Relaxed structures from a DFT study of WSi2 (I4/mmm); C11b structure, in shear on (110) along [1-11]

They can include metastable forms, forms that only their symmetry keeps from distorting, and reference structures, such as a clean host or a free molecule. Many lattices were held, and may come from another functional.

The crystal (WSi2), relaxed in r2SCAN with its shear strain held at 1.4% and its other strains free:
{"group": "P-1", "cell": {"a": 3.197, "b": 3.225, "c": 4.491, "alpha": 69.37, "beta": 69.56, "gamma": 89.98}, "sites": [["Si", "2i", 0.3352, 0.3352, 0.3303], ["W", "1a", 0, 0, 0]]}

The crystal (WSi2), relaxed in r2SCAN with its shear strain held at 3.5% and its other strains free:
{"group": "P-1", "cell": {"a": 3.179, "b": 3.247, "c": 4.458, "alpha": 69.65, "beta": 70.15, "gamma": 89.9}, "sites": [["Si", "2i", 0.3357, 0.3357, 0.3303], ["W", "1a", 0, 0, 0]]}

The crystal (WSi2), relaxed in r2SCAN with its shear strain held at 7% and its other strains free:
{"group": "P-1", "cell": {"a": 3.151, "b": 3.289, "c": 4.407, "alpha": 70.02, "beta": 71.09, "gamma": 89.62}, "sites": [["Si", "2i", 0.3365, 0.3367, 0.3302], ["W", "1a", 0, 0, 0]]}

The crystal (WSi2), relaxed in r2SCAN with its shear strain held at 10.5% and its other strains free:
{"group": "P-1", "cell": {"a": 3.128, "b": 3.334, "c": 4.359, "alpha": 70.28, "beta": 71.99, "gamma": 89.16}, "sites": [["Si", "2i", 0.3368, 0.3374, 0.3301], ["W", "1a", 0, 0, 0]]}

The crystal (WSi2), relaxed in r2SCAN with its shear strain held at 14% and its other strains free:
{"group": "P-1", "cell": {"a": 3.11, "b": 3.382, "c": 4.314, "alpha": 70.44, "beta": 72.83, "gamma": 88.53}, "sites": [["Si", "2i", 0.3366, 0.3377, 0.3302], ["W", "1a", 0, 0, 0]]}

The crystal (WSi2), relaxed in r2SCAN with its shear strain held at 17.5% and its other strains free:
{"group": "P-1", "cell": {"a": 3.093, "b": 3.431, "c": 4.275, "alpha": 70.58, "beta": 73.57, "gamma": 87.71}, "sites": [["Si", "2i", 0.3359, 0.3374, 0.3306], ["W", "1a", 0, 0, 0]]}

The crystal (WSi2), relaxed in r2SCAN with its shear strain held at 21% and its other strains free:
{"group": "P-1", "cell": {"a": 3.08, "b": 3.484, "c": 4.24, "alpha": 70.66, "beta": 74.23, "gamma": 86.78}, "sites": [["Si", "2i", 0.3344, 0.3366, 0.3311], ["W", "1a", 0, 0, 0]]}

The crystal (WSi2), relaxed in r2SCAN with its shear strain held at 28% and its other strains free:
{"group": "P-1", "cell": {"a": 3.05, "b": 3.602, "c": 4.191, "alpha": 70.69, "beta": 75.24, "gamma": 84.57}, "sites": [["Si", "2i", 0.3278, 0.334, 0.3321], ["W", "1a", 0, 0, 0]]}

The crystal (WSi2), relaxed in r2SCAN with its shear strain held at 24.5% and its other strains free:
{"group": "P-1", "cell": {"a": 3.064, "b": 3.542, "c": 4.213, "alpha": 70.73, "beta": 74.75, "gamma": 85.74}, "sites": [["Si", "2i", 0.3317, 0.3356, 0.3316], ["W", "1a", 0, 0, 0]]}

The crystal (WSi2), relaxed in PBEsol with its shear strain held at 1.4% and its other strains free:
{"group": "P-1", "cell": {"a": 3.19, "b": 3.218, "c": 4.495, "alpha": 69.44, "beta": 69.64, "gamma": 89.98}, "sites": [["Si", "2i", 0.3348, 0.3348, 0.3309], ["W", "1a", 0, 0, 0]]}

The crystal (WSi2), relaxed in PBEsol with its shear strain held at 3.5% and its other strains free:
{"group": "P-1", "cell": {"a": 3.172, "b": 3.24, "c": 4.463, "alpha": 69.72, "beta": 70.22, "gamma": 89.9}, "sites": [["Si", "2i", 0.3353, 0.3354, 0.3309], ["W", "1a", 0, 0, 0]]}

The crystal (WSi2), relaxed in PBEsol with its shear strain held at 7% and its other strains free:
{"group": "P-1", "cell": {"a": 3.143, "b": 3.283, "c": 4.412, "alpha": 70.08, "beta": 71.16, "gamma": 89.62}, "sites": [["Si", "2i", 0.336, 0.3363, 0.3308], ["W", "1a", 0, 0, 0]]}

The crystal (WSi2), relaxed in PBEsol with its shear strain held at 10.5% and its other strains free:
{"group": "P-1", "cell": {"a": 3.119, "b": 3.326, "c": 4.366, "alpha": 70.37, "beta": 72.08, "gamma": 89.16}, "sites": [["Si", "2i", 0.3361, 0.3366, 0.331], ["W", "1a", 0, 0, 0]]}

The crystal (WSi2), relaxed in PBEsol with its shear strain held at 14% and its other strains free:
{"group": "P-1", "cell": {"a": 3.1, "b": 3.373, "c": 4.323, "alpha": 70.56, "beta": 72.94, "gamma": 88.52}, "sites": [["Si", "2i", 0.3357, 0.3365, 0.3314], ["W", "1a", 0, 0, 0]]}

The crystal (WSi2), relaxed in PBEsol with its shear strain held at 17.5% and its other strains free:
{"group": "P-1", "cell": {"a": 3.082, "b": 3.424, "c": 4.284, "alpha": 70.68, "beta": 73.68, "gamma": 87.73}, "sites": [["Si", "2i", 0.3347, 0.3362, 0.3317], ["W", "1a", 0, 0, 0]]}

The crystal (WSi2), relaxed in PBEsol with its shear strain held at 21% and its other strains free:
{"group": "P-1", "cell": {"a": 3.068, "b": 3.477, "c": 4.249, "alpha": 70.78, "beta": 74.33, "gamma": 86.8}, "sites": [["Si", "2i", 0.333, 0.3358, 0.3321], ["W", "1a", 0, 0, 0]]}

The crystal (WSi2), relaxed in PBEsol with its shear strain held at 28% and its other strains free:
{"group": "P-1", "cell": {"a": 3.035, "b": 3.596, "c": 4.2, "alpha": 70.78, "beta": 75.4, "gamma": 84.68}, "sites": [["Si", "2i", 0.3272, 0.333, 0.3333], ["W", "1a", 0, 0, 0]]}

The crystal (WSi2), relaxed in PBEsol with its shear strain held at 24.5% and its other strains free:
{"group": "P-1", "cell": {"a": 3.051, "b": 3.536, "c": 4.222, "alpha": 70.82, "beta": 74.89, "gamma": 85.8}, "sites": [["Si", "2i", 0.3305, 0.3347, 0.3326], ["W", "1a", 0, 0, 0]]}

The crystal (WSi2), relaxed in RPBE with its shear strain held at 1.4% and its other strains free:
{"group": "P-1", "cell": {"a": 3.228, "b": 3.255, "c": 4.54, "alpha": 69.41, "beta": 69.6, "gamma": 89.98}, "sites": [["Si", "2i", 0.3348, 0.3348, 0.3309], ["W", "1a", 0, 0, 0]]}

The crystal (WSi2), relaxed in RPBE with its shear strain held at 3.5% and its other strains free:
{"group": "P-1", "cell": {"a": 3.209, "b": 3.278, "c": 4.507, "alpha": 69.69, "beta": 70.19, "gamma": 89.9}, "sites": [["Si", "2i", 0.3353, 0.3354, 0.3309], ["W", "1a", 0, 0, 0]]}

The crystal (WSi2), relaxed in RPBE with its shear strain held at 7% and its other strains free:
{"group": "P-1", "cell": {"a": 3.181, "b": 3.319, "c": 4.457, "alpha": 70.06, "beta": 71.15, "gamma": 89.62}, "sites": [["Si", "2i", 0.3359, 0.3362, 0.3309], ["W", "1a", 0, 0, 0]]}

The crystal (WSi2), relaxed in RPBE with its shear strain held at 10.5% and its other strains free:
{"group": "P-1", "cell": {"a": 3.157, "b": 3.364, "c": 4.41, "alpha": 70.36, "beta": 72.04, "gamma": 89.14}, "sites": [["Si", "2i", 0.3359, 0.3366, 0.3311], ["W", "1a", 0, 0, 0]]}

The crystal (WSi2), relaxed in RPBE with its shear strain held at 14% and its other strains free:
{"group": "P-1", "cell": {"a": 3.138, "b": 3.411, "c": 4.367, "alpha": 70.55, "beta": 72.89, "gamma": 88.48}, "sites": [["Si", "2i", 0.3356, 0.3367, 0.3315], ["W", "1a", 0, 0, 0]]}

The crystal (WSi2), relaxed in RPBE with its shear strain held at 17.5% and its other strains free:
{"group": "P-1", "cell": {"a": 3.121, "b": 3.462, "c": 4.329, "alpha": 70.69, "beta": 73.62, "gamma": 87.66}, "sites": [["Si", "2i", 0.3346, 0.3362, 0.3318], ["W", "1a", 0, 0, 0]]}

The crystal (WSi2), relaxed in RPBE with its shear strain held at 21% and its other strains free:
{"group": "P-1", "cell": {"a": 3.108, "b": 3.516, "c": 4.294, "alpha": 70.83, "beta": 74.22, "gamma": 86.72}, "sites": [["Si", "2i", 0.3328, 0.3356, 0.3323], ["W", "1a", 0, 0, 0]]}

The crystal (WSi2), relaxed in RPBE with its shear strain held at 28% and its other strains free:
{"group": "P-1", "cell": {"a": 3.077, "b": 3.634, "c": 4.247, "alpha": 70.88, "beta": 75.27, "gamma": 84.5}, "sites": [["Si", "2i", 0.3255, 0.3322, 0.3337], ["W", "1a", 0, 0, 0]]}

The crystal (WSi2), relaxed in RPBE with its shear strain held at 24.5% and its other strains free:
{"group": "P-1", "cell": {"a": 3.092, "b": 3.573, "c": 4.267, "alpha": 70.89, "beta": 74.78, "gamma": 85.68}, "sites": [["Si", "2i", 0.3298, 0.3343, 0.3329], ["W", "1a", 0, 0, 0]]}
